Relaxed structures: In0.5Ga0.5P/In0.25Al0.75As0.25P0.75 on In0.25Al0.75As0.25P0.75(001)

Each layer is strained to the substrate's lattice, and an alloy is one quasirandom cell.

Bulk In0.5Ga0.5P, strained in its (001) plane (In0.5Ga0.5P), relaxed in r2SCAN+rVV10:
{"group": "C2", "cell": {"a": 11.238, "b": 11.238, "c": 11.393, "beta": 90.0}, "sites": [["Ga", "4c", 0.12, 0.625, 0.8699], ["Ga", "4c", 0.121, 0.625, 0.3799], ["Ga", "4c", 0.125, 0.3798, 0.619], ["Ga", "4c", 0.125, 0.8702, 0.6211], ["In", "4c", 0.125, 0.8705, 0.1301], ["In", "4c", 0.1251, 0.3795, 0.1294], ["In", "4c", 0.1294, 0.1251, 0.3796], ["In", "4c", 0.1303, 0.1249, 0.8702], ["P", "2a", 0, 0.2494, 0], ["P", "2a", 0, 0.7364, 0], ["P", "2b", 0, 0.2635, 0.5], ["P", "2b", 0, 0.7495, 0.5], ["P", "4c", 0.0063, 0.5068, 0.7399], ["P", "4c", 0.0071, 0.9933, 0.7396], ["P", "4c", 0.2364, 0.7501, 0.7499], ["P", "4c", 0.2429, 0.5068, 0.9892], ["P", "4c", 0.2435, 0.4932, 0.4904], ["P", "4c", 0.2499, 0.2504, 0.7296]]}

Bulk In0.25Al0.75As0.25P0.75, strained in its (001) plane (12 Al, 4 As, 4 In and 12 P atoms), relaxed in r2SCAN+rVV10:
32
Lattice="7.9465 0 0 0 7.9465 0 0 0 11.2149" pbc="T T T"
Al 7.878 4 0.641
In 7.943 7.911 0.637
Al 4.048 4.002 0.655
In 3.977 7.91 0.663
As 1.979 4.071 1.987
P 5.976 3.99 2.102
P 1.973 7.847 2.169
As 5.975 0.004 2.29
Al 1.939 5.959 3.548
In 1.949 1.992 3.554
Al 6.006 2.072 3.567
Al 6.006 5.89 3.553
As 3.982 5.947 4.924
P 7.935 5.946 4.937
As 4.069 1.997 5.043
P 7.853 2 5.046
Al 7.92 4.002 6.321
Al 7.909 7.917 6.325
Al 3.994 4.008 6.389
Al 4.005 7.91 6.394
P 1.97 4.073 7.603
P 1.97 7.849 7.65
P 5.973 3.986 7.708
P 5.973 7.935 7.754
In 1.982 2.02 9.064
Al 5.964 2.012 9.064
Al 1.979 5.924 9.057
Al 5.965 5.936 9.061
P 3.984 5.859 10.38
P 7.935 5.856 10.378
P 4.076 2.078 10.489
P 7.843 2.081 10.485

A superlattice of the two layers (17 Al, 8 As, 12 Ga, 19 In and 40 P atoms), relaxed in r2SCAN:
96
Lattice="7.9465 0 0 0 7.9465 0 0 0 33.9163" pbc="T T T"
Ga 3.987 4.012 0.735
Ga 7.917 4.015 0.673
Ga 4.016 7.906 0.708
In 7.903 7.916 0.667
P 2.086 0.005 2.035
P 1.967 3.981 1.959
P 5.965 4.081 2.055
P 5.858 7.84 2.164
In 2.022 2.022 3.533
In 5.93 2.023 3.533
In 2.014 5.936 3.535
Ga 5.927 5.922 3.528
P 7.834 5.959 4.892
P 0.003 1.98 5.012
P 4.082 5.854 4.999
P 3.977 2.099 5.12
Ga 4.014 4.014 6.476
In 7.912 4.009 6.479
In 4.01 7.913 6.471
In 7.902 7.904 6.482
P 2.098 4.082 7.842
P 5.852 3.976 7.958
P 1.987 7.835 7.954
P 5.952 0.004 8.069
In 2.024 2.017 9.305
Ga 5.919 2.019 9.324
Ga 2.029 5.924 9.3
Ga 5.926 5.933 9.311
P 0.004 5.858 10.558
P 7.841 2.089 10.667
P 3.978 5.962 10.679
P 4.077 1.973 10.788
Ga 4.006 4.002 12.021
Ga 7.907 4.01 12.006
In 7.921 7.911 12.037
Ga 4.009 7.905 12.072
P 1.983 3.975 13.249
P 5.957 4.075 13.375
P 2.086 7.945 13.423
P 5.872 7.835 13.517
In 5.94 2.028 14.866
In 2.013 2.056 14.869
In 2.007 5.891 14.873
Ga 5.939 5.904 14.861
P 4.088 5.83 16.318
P 7.834 5.843 16.259
P 0.001 2.086 16.375
P 3.978 2.095 16.438
Al 7.873 3.997 17.737
In 7.941 7.903 17.72
Al 4.054 3.998 17.799
In 3.981 7.901 17.768
As 1.966 4.1 19.087
P 5.99 3.972 19.213
P 1.967 7.832 19.257
As 5.984 0.014 19.382
In 1.944 1.993 20.619
Al 6.013 5.891 20.634
Al 6.012 2.067 20.668
Al 1.934 5.966 20.651
As 3.988 5.948 22
P 7.93 5.948 22.024
As 4.061 1.997 22.115
P 7.862 2 22.129
Al 7.921 4.002 23.393
Al 7.909 7.918 23.396
Al 3.993 4.008 23.456
Al 4.004 7.911 23.459
P 1.971 4.075 24.665
P 1.97 7.849 24.706
P 5.972 3.985 24.769
P 5.973 7.937 24.809
In 1.981 2.017 26.114
Al 5.965 2.009 26.112
Al 1.978 5.929 26.106
Al 5.966 5.94 26.108
P 3.983 5.871 27.414
P 7.935 5.863 27.422
P 4.077 2.068 27.525
P 7.841 2.077 27.53
Al 4.045 4.003 28.872
Al 7.877 4.003 28.882
In 3.978 7.91 28.925
In 7.942 7.912 28.901
As 1.992 4.066 30.2
P 5.957 3.999 30.312
P 1.973 7.858 30.433
As 5.975 0.001 30.557
In 1.964 2.019 31.801
Al 5.99 2.103 31.778
Al 1.953 5.937 31.761
Al 5.992 5.866 31.789
P 0.004 5.846 33.104
P 7.832 2.109 33.22
As 3.968 5.937 33.166
As 4.09 2.008 33.288
